Relaxed structures from a DFT study of AlHI adsorbed on Al/Sc-terminated Al3Sc(111)

They can include metastable forms and reference structures, such as a clean host or a free molecule. Learned potentials proposed many of the starting structures, and made any amorphous part.

A slab (Al49HISc16), relaxed in rev-vdW-DF2 with the first 32 atoms held:
67
Lattice="11.5808 0 0 -5.7904 10.0292 0 0 0 25" pbc="T T F"
Sc 0 0 6
Al 2.895 0 6
Sc 5.79 0 6
Al 8.686 0 6
Al -1.448 2.507 6
Al 1.448 2.507 6
Al 4.343 2.507 6
Al 7.238 2.507 6
Sc -2.895 5.015 6
Al 0 5.015 6
Sc 2.895 5.015 6
Al 5.79 5.015 6
Al -4.343 7.522 6
Al -1.448 7.522 6
Al 1.448 7.522 6
Al 4.343 7.522 6
Al 1.448 0.836 8.364
Al 4.343 0.836 8.364
Al 7.238 0.836 8.364
Al 10.133 0.836 8.364
Sc 0 3.343 8.364
Al 2.895 3.343 8.364
Sc 5.79 3.343 8.364
Al 8.686 3.343 8.364
Al -1.448 5.85 8.364
Al 1.448 5.85 8.364
Al 4.343 5.85 8.364
Al 7.238 5.85 8.364
Sc -2.895 8.358 8.364
Al 0 8.358 8.364
Sc 2.895 8.358 8.364
Al 5.79 8.358 8.364
Sc 2.898 1.672 10.716
Sc 8.677 1.675 10.714
Sc -0.005 6.693 10.721
Sc 5.787 6.692 10.718
Al -0.003 1.708 10.809
Al 5.789 1.71 10.769
Al -1.428 4.18 10.758
Al 1.42 4.179 10.759
Al 4.366 4.17 10.759
Al 7.205 4.168 10.764
Al -2.901 6.731 10.771
Al 2.893 6.728 10.767
Al -4.346 9.194 10.774
Al -1.479 9.178 10.767
Al 1.468 9.181 10.761
Al 4.333 9.191 10.777
Sc 2.896 5.017 13.061
Sc 8.682 5.016 13.066
Sc -0.004 10.024 13.057
Sc -0.003 0.018 13.214
Al 1.576 2.499 13.183
Al 4.387 2.538 13.224
Al 7.196 2.526 13.237
Al 10.013 2.504 13.172
Al -0.007 4.97 13.207
Al -4.295 7.516 13.188
Al 4.291 7.51 13.195
Al -2.859 9.969 13.171
Al 2.848 9.975 13.17
Al 5.783 5.004 13.259
Al -1.457 7.523 13.269
Al 1.458 7.53 13.254
Al -0.007 2.168 15.264
I 5.8 9.65 16.179
H -0.004 3.118 16.535

A slab (Al49HISc16), relaxed in rev-vdW-DF2 with the first 32 atoms held:
67
Lattice="11.5808 0 0 -5.7904 10.0292 0 0 0 25" pbc="T T F"
Sc 0 0 6
Al 2.895 0 6
Sc 5.79 0 6
Al 8.686 0 6
Al -1.448 2.507 6
Al 1.448 2.507 6
Al 4.343 2.507 6
Al 7.238 2.507 6
Sc -2.895 5.015 6
Al 0 5.015 6
Sc 2.895 5.015 6
Al 5.79 5.015 6
Al -4.343 7.522 6
Al -1.448 7.522 6
Al 1.448 7.522 6
Al 4.343 7.522 6
Al 1.448 0.836 8.364
Al 4.343 0.836 8.364
Al 7.238 0.836 8.364
Al 10.133 0.836 8.364
Sc 0 3.343 8.364
Al 2.895 3.343 8.364
Sc 5.79 3.343 8.364
Al 8.686 3.343 8.364
Al -1.448 5.85 8.364
Al 1.448 5.85 8.364
Al 4.343 5.85 8.364
Al 7.238 5.85 8.364
Sc -2.895 8.358 8.364
Al 0 8.358 8.364
Sc 2.895 8.358 8.364
Al 5.79 8.358 8.364
Sc 2.889 1.675 10.721
Sc 8.682 1.674 10.72
Sc -0.004 6.689 10.719
Sc 5.784 6.69 10.721
Al -0.006 1.704 10.77
Al 5.796 1.694 10.756
Al -1.42 4.166 10.764
Al 1.422 4.17 10.769
Al 4.378 4.159 10.792
Al 7.221 4.163 10.755
Al -2.9 6.72 10.766
Al 2.891 6.713 10.769
Al -4.321 9.181 10.77
Al -1.479 9.18 10.766
Al 1.473 9.176 10.764
Al 4.312 9.182 10.77
Sc 11.573 0.005 13.061
Sc -2.89 5.016 13.056
Sc 2.903 5.01 13.103
Sc 0.002 10.024 13.056
Al 4.313 2.431 13.211
Al -1.436 2.528 13.248
Al 1.399 2.51 13.22
Al 7.207 2.525 13.223
Al -0.017 4.986 13.233
Al 5.842 5.078 13.21
Al -4.318 7.544 13.241
Al 1.464 7.551 13.233
Al 4.317 7.563 13.22
Al -2.902 9.996 13.242
Al 2.883 10.009 13.248
Al -1.46 7.529 13.26
H 2.857 5.04 15.149
Al 4.309 4.199 15.236
I 5.233 3.67 17.487

A slab (Al49HISc16), relaxed in rev-vdW-DF2 with the first 32 atoms held:
67
Lattice="11.5808 0 0 -5.7904 10.0292 0 0 0 25" pbc="T T F"
Sc 0 0 6
Al 2.895 0 6
Sc 5.79 0 6
Al 8.686 0 6
Al -1.448 2.507 6
Al 1.448 2.507 6
Al 4.343 2.507 6
Al 7.238 2.507 6
Sc -2.895 5.015 6
Al 0 5.015 6
Sc 2.895 5.015 6
Al 5.79 5.015 6
Al -4.343 7.522 6
Al -1.448 7.522 6
Al 1.448 7.522 6
Al 4.343 7.522 6
Al 1.448 0.836 8.364
Al 4.343 0.836 8.364
Al 7.238 0.836 8.364
Al 10.133 0.836 8.364
Sc 0 3.343 8.364
Al 2.895 3.343 8.364
Sc 5.79 3.343 8.364
Al 8.686 3.343 8.364
Al -1.448 5.85 8.364
Al 1.448 5.85 8.364
Al 4.343 5.85 8.364
Al 7.238 5.85 8.364
Sc -2.895 8.358 8.364
Al 0 8.358 8.364
Sc 2.895 8.358 8.364
Al 5.79 8.358 8.364
Sc 2.895 1.675 10.722
Sc 8.679 1.674 10.721
Sc -0.003 6.69 10.72
Sc 5.785 6.688 10.72
Al -0.013 1.694 10.758
Al 5.788 1.702 10.767
Al -1.442 4.166 10.755
Al 1.402 4.157 10.792
Al 4.356 4.172 10.761
Al 7.196 4.162 10.774
Al -2.898 6.72 10.768
Al 2.891 6.714 10.766
Al -4.322 9.182 10.764
Al -1.48 9.178 10.773
Al 1.465 9.185 10.762
Al 4.305 9.174 10.772
Sc 5.79 0.004 13.061
Sc 2.886 5.012 13.097
Sc 8.675 5.015 13.062
Sc 5.782 10.024 13.059
Al 1.474 2.422 13.222
Al -1.414 2.537 13.216
Al 4.395 2.518 13.205
Al 5.795 4.984 13.233
Al -0.063 5.078 13.205
Al -1.477 7.539 13.246
Al 4.325 7.545 13.245
Al 1.473 7.566 13.204
Al -2.903 9.99 13.236
Al 2.889 10.01 13.249
Al 7.228 2.514 13.266
Al -4.333 7.536 13.254
H 2.939 5.041 15.143
Al 1.477 4.218 15.233
I 0.552 3.696 17.486

A slab (Al49HISc16), relaxed in rev-vdW-DF2 with the first 32 atoms held:
67
Lattice="11.5808 0 0 -5.7904 10.0292 0 0 0 25" pbc="T T F"
Sc 0 0 6
Al 2.895 0 6
Sc 5.79 0 6
Al 8.686 0 6
Al -1.448 2.507 6
Al 1.448 2.507 6
Al 4.343 2.507 6
Al 7.238 2.507 6
Sc -2.895 5.015 6
Al 0 5.015 6
Sc 2.895 5.015 6
Al 5.79 5.015 6
Al -4.343 7.522 6
Al -1.448 7.522 6
Al 1.448 7.522 6
Al 4.343 7.522 6
Al 1.448 0.836 8.364
Al 4.343 0.836 8.364
Al 7.238 0.836 8.364
Al 10.133 0.836 8.364
Sc 0 3.343 8.364
Al 2.895 3.343 8.364
Sc 5.79 3.343 8.364
Al 8.686 3.343 8.364
Al -1.448 5.85 8.364
Al 1.448 5.85 8.364
Al 4.343 5.85 8.364
Al 7.238 5.85 8.364
Sc -2.895 8.358 8.364
Al 0 8.358 8.364
Sc 2.895 8.358 8.364
Al 5.79 8.358 8.364
Sc 2.887 1.676 10.72
Sc 8.685 1.673 10.722
Al 4.345 4.165 10.745
Sc -0.001 6.686 10.722
Sc 5.79 6.687 10.725
Al -4.33 9.199 10.744
Al -0.008 1.712 10.772
Al 5.786 1.702 10.766
Al -1.439 4.174 10.765
Al 1.409 4.165 10.772
Al 7.201 4.16 10.784
Al -2.897 6.728 10.784
Al 2.896 6.718 10.769
Al -1.476 9.182 10.766
Al 1.473 9.179 10.765
Al 4.315 9.177 10.769
Sc 0 0.005 13.059
Sc 2.891 5.013 13.059
Sc 8.682 5.017 13.106
Sc 0.003 10.028 13.056
Al -1.412 2.516 13.229
Al 4.358 2.514 13.23
Al 7.221 2.481 13.248
Al 5.74 4.949 13.187
Al 0.01 4.979 13.229
Al -1.433 7.55 13.247
Al 4.346 7.52 13.235
Al -4.312 7.598 13.188
Al -2.893 10.012 13.23
Al 1.433 2.515 13.265
Al 1.476 7.538 13.255
Al 2.895 9.996 13.256
H -2.851 4.989 15.155
Al 7.278 5.828 15.245
I 6.389 6.341 17.515

A slab (Al49HISc16), relaxed in rev-vdW-DF2 with the first 32 atoms held:
67
Lattice="11.5808 0 0 -5.7904 10.0292 0 0 0 25" pbc="T T F"
Sc 0 0 6
Al 2.895 0 6
Sc 5.79 0 6
Al 8.686 0 6
Al -1.448 2.507 6
Al 1.448 2.507 6
Al 4.343 2.507 6
Al 7.238 2.507 6
Sc -2.895 5.015 6
Al 0 5.015 6
Sc 2.895 5.015 6
Al 5.79 5.015 6
Al -4.343 7.522 6
Al -1.448 7.522 6
Al 1.448 7.522 6
Al 4.343 7.522 6
Al 1.448 0.836 8.364
Al 4.343 0.836 8.364
Al 7.238 0.836 8.364
Al 10.133 0.836 8.364
Sc 0 3.343 8.364
Al 2.895 3.343 8.364
Sc 5.79 3.343 8.364
Al 8.686 3.343 8.364
Al -1.448 5.85 8.364
Al 1.448 5.85 8.364
Al 4.343 5.85 8.364
Al 7.238 5.85 8.364
Sc -2.895 8.358 8.364
Al 0 8.358 8.364
Sc 2.895 8.358 8.364
Al 5.79 8.358 8.364
Al -0.025 1.663 10.721
Al 5.817 1.664 10.735
Sc 8.697 1.664 10.709
Al 4.349 4.203 10.739
Sc -0.008 6.692 10.703
Sc 5.785 6.694 10.705
Al -4.351 9.183 10.746
Sc 2.897 1.684 10.752
Al -1.42 4.162 10.774
Al 1.42 4.181 10.779
Al 7.197 4.154 10.785
Al -2.904 6.728 10.777
Al 2.883 6.695 10.803
Al -1.463 9.183 10.774
Al 1.457 9.183 10.796
Al 4.302 9.167 10.777
Al 4.62 2.617 13.011
Sc 5.751 0.022 13.14
Al 1.281 2.505 13.105
Sc 2.892 4.928 13.147
Sc -2.896 5.018 13.051
Al -2.958 9.877 13.14
Sc 5.774 10.018 13.08
Al -0.044 5.03 13.224
Al -1.452 2.524 13.257
Al 7.324 2.507 13.276
Al 5.816 5.049 13.272
Al -1.459 7.501 13.26
Al 1.454 7.515 13.254
Al 4.309 7.512 13.257
Al 7.224 7.501 13.259
Al 2.872 9.986 13.255
H 2.333 3.166 14.42
Al 3.201 1.619 14.992
I 3.207 1.84 17.497
